Relaxed crystal structures

Rb2MgMnH6 (P-3m1), relaxed in r2SCAN:
{"group": "P-3m1", "cell": {"a": 6.039, "c": 4.899}, "sites": [["Rb", "2d", "1/3", "2/3", 0.2875], ["Mg", "1a", 0, 0, 0], ["Mn", "1b", 0, 0, 0.5], ["H", "6i", 0.1311, 0.8689, 0.7062]]}

K3MnH5 (I4/mcm), relaxed in r2SCAN:
{"group": "I4/mcm", "cell": {"a": 7.534, "c": 11.612}, "sites": [["K", "4a", 0, 0, 0.25], ["K", "8h", 0.682, 0.182, 0], ["Mn", "4b", 0, 0.5, 0.25], ["H", "4c", 0, 0, 0], ["H", "16l", 0.1296, 0.6296, 0.1566]]}

YMn2H6 (F-43m), relaxed in r2SCAN:
{"group": "F-43m", "cell": {"a": 6.648}, "sites": [["Y", "4c", 0.25, 0.25, 0.25], ["Mn", "4d", 0.75, 0.75, 0.75], ["Mn", "4a", 0, 0, 0], ["H", "24f", 0.2441, 0, 0]]}

Li3MnH6 (R-3), relaxed in r2SCAN:
{"group": "R-3", "cell": {"a": 7.871, "c": 9.196}, "sites": [["Mn", "3a", 0, 0, 0], ["Mn", "3b", 0, 0, 0.5], ["Li", "18f", 0.9591, 0.2284, 0.2928], ["H", "18f", 0.8424, 0.81, 0.0957], ["H", "18f", 0.1493, 0.1807, 0.3938]]}

Li3MnH6 (P21/c), relaxed in r2SCAN:
{"group": "P2_1/n", "cell": {"a": 4.752, "b": 4.876, "c": 6.68, "beta": 90.66}, "sites": [["Mn", "2a", 0, 0, 0], ["Li", "2d", 0, 0, 0.5], ["Li", "4e", 0.9903, 0.4492, 0.2532], ["H", "4e", 0.1136, 0.0508, 0.2288], ["H", "4e", 0.2248, 0.3143, 0.55], ["H", "4e", 0.1764, 0.2746, 0.9363]]}

Li2MnAlH6 (P21/c), relaxed in r2SCAN:
{"group": "P2_1/n", "cell": {"a": 4.606, "b": 4.654, "c": 6.549, "beta": 89.94}, "sites": [["Mn", "2a", 0, 0, 0], ["Al", "2d", 0, 0, 0.5], ["Li", "4e", 0.997, 0.474, 0.2494], ["H", "4e", 0.0912, 0.0304, 0.2447], ["H", "4e", 0.204, 0.3053, 0.5451], ["H", "4e", 0.1933, 0.2947, 0.9533]]}

Li2MnAlH6 (P-3m1), relaxed in r2SCAN:
{"group": "P-3m1", "cell": {"a": 4.817, "c": 4.455}, "sites": [["Li", "2d", "1/3", "2/3", 0.4171], ["Al", "1a", 0, 0, 0], ["Mn", "1b", 0, 0, 0.5], ["H", "6i", 0.1597, 0.8403, 0.713]]}

Mg2MnH7 (P42nm), relaxed in r2SCAN:
{"group": "P4_2nm", "cell": {"a": 4.709, "c": 6.561}, "sites": [["Mn", "2a", 0, 0, 0], ["Mg", "4b", 0, 0.5, 0.2482], ["H", "2a", 0, 0, 0.2403], ["H", "4c", 0.2285, 0.2285, 0.0618], ["H", "4c", 0.1241, 0.1241, 0.803], ["H", "4c", 0.2591, 0.2591, 0.492]]}

LiMnAlH7 (P1), no spin, relaxed in r2SCAN:
{"group": "P1", "cell": {"a": 4.976, "b": 4.934, "c": 4.446, "alpha": 91.65, "beta": 76.94, "gamma": 122.01}, "sites": [["Mn", "1a", 0, 0, 0.5], ["Al", "1a", 0.0399, 0.0305, -0.0129], ["Li", "1a", 0.3094, 0.6773, 0.4652], ["H", "1a", 0.2931, 0.2959, 0.2351], ["H", "1a", 0.7807, 0.0617, 0.3308], ["H", "1a", 0.0092, 0.749, 0.2571], ["H", "1a", 0.3269, 0.1002, 0.6003], ["H", "1a", -0.0165, 0.2609, 0.7194], ["H", "1a", 0.6423, 0.7945, 0.6943], ["H", "1a", 0.8979, 0.6906, 0.691]]}

Mg2MnH7 (Pmn21), relaxed in r2SCAN:
{"group": "Pmn2_1", "cell": {"a": 6.595, "b": 4.753, "c": 4.659}, "sites": [["Mg", "4b", 0.2431, 0.2325, 0], ["Mn", "2a", 0, 0.2441, 0.4986], ["H", "2a", 0, 0.0202, 0.7543], ["H", "2a", 0, 0.4635, 0.2348], ["H", "2a", 0, 0.9886, 0.2793], ["H", "4b", 0.1291, 0.4482, 0.6816], ["H", "4b", 0.2299, 0.1847, 0.4429]]}

Li3MnH6 (R3), relaxed in r2SCAN:
{"group": "R3", "cell": {"a": 4.745, "c": 12.201}, "sites": [["Mn", "3a", 0, 0, 0.165], ["Li", "3a", 0, 0, 0.3937], ["Li", "3a", 0, 0, 0.6531], ["Li", "3a", 0, 0, 0.8756], ["H", "9b", 0.2487, 0.9616, 0.2469], ["H", "9b", 0.3197, 0.2574, 0.0933]]}
